Computed properties of VMoPd10 (C2/m)

This crystal was built from VPd5 (Cmmm; itself a constructed crystal) by replacing 50% of the V by Ta in an ordered pattern, then replacing Ta by Mo.

Structure relaxed by r2SCAN in the program VASP. Relaxed separately: PBEsol (VASP), the machine-learned potential PET-OMat-S and BEEF-vdW (VASP).

Computing times, on virtual CPUs of a shared Intel Xeon server
Method | k-points | One run
r2SCAN (VASP) | 6×6×5 | not given
PBEsol (VASP) | 6×6×5 | not given
BEEF-vdW (VASP) | 6×6×5 | not given
PET-OMat-S | n/a | under 1 s on 1 CPU
PBEsol+DMFT (w2dynamics) | 6×6×6 | 22 min on 16 CPUs
One run is the wall time to compute the 12-atom cell from scratch, at fixed geometry with those k-points, plus any analysis of its bands, orbitals and charges, which differs between methods. DMFT's k-points and times are for primitive cells, which can have fewer atoms, and one run covers its bands and all the iterations of its loop.

r2SCAN tends to overstate a metal's moments. BEEF-vdW is a GGA with nonlocal correlation for dispersion forces, fitted with surface chemistry in mind. The density of states is a broadened average over interpolated bands, and can be 20% or more from the value at the Fermi level itself. The spins were started parallel, and another order may lie lower.

Property | Method and value
Formation energy (eV/atom) | r2SCAN gives −0.154, PBEsol gives −0.158, PET-OMat-S gives −0.165, BEEF-vdW gives −0.116
Spin moment per atom (μB) | r2SCAN gives 0.10, PBEsol gives 0.05, BEEF-vdW gives 0.09
Volume per atom (Å³) | r2SCAN gives 14.86, PBEsol gives 14.39, PET-OMat-S gives 15.06, BEEF-vdW gives 15.46
Bulk modulus (GPa) | PET-OMat-S gives 176
Density of states within 0.4 eV of E_F (states/eV per atom) | r2SCAN gives 0.93, PBEsol gives 1.01, BEEF-vdW gives 1.07

It has no band gap in r2SCAN, and the states at the Fermi level are mainly Pd d. Dynamical mean-field theory (PBEsol+DMFT in w2dynamics; U = 3.2 eV and J = 0.53 eV on Mo d; U = 5.1 eV and J = 0.7 eV on Pd d; U = 4.9 eV and J = 0.64 eV on V d) describes the paramagnet at 600 K. Such results depend on U and J. The paramagnet is a metal whose quasiparticles are damped, so its mass enhancement is rough. It has a mass enhancement of 1.6 and unscreened d moments of up to 1.4 μB.

At 0 K, PET-OMat-S finds no imaginary vibration at the zone centre.

The crystal is monoclinic (C2/m). Its primitive cell in extended XYZ format, in Å:
12
Lattice="-0.0007 -3.914 3.9132 0.0007 -3.914 -3.9132 5.8191 0 1.9555" pbc="T T T"
Mo 0 0 0
V 0 -3.914 0
Pd 0 -1.957 1.957
Pd 0 -1.957 -1.957
Pd 1.863 -3.914 -1.957
Pd 1.872 -3.914 1.959
Pd 3.947 -3.914 -0.004
Pd 3.957 -3.914 3.913
Pd 3.915 -1.954 1.956
Pd 3.915 -5.874 1.956
Pd 1.904 -5.874 0
Pd 1.904 -1.954 0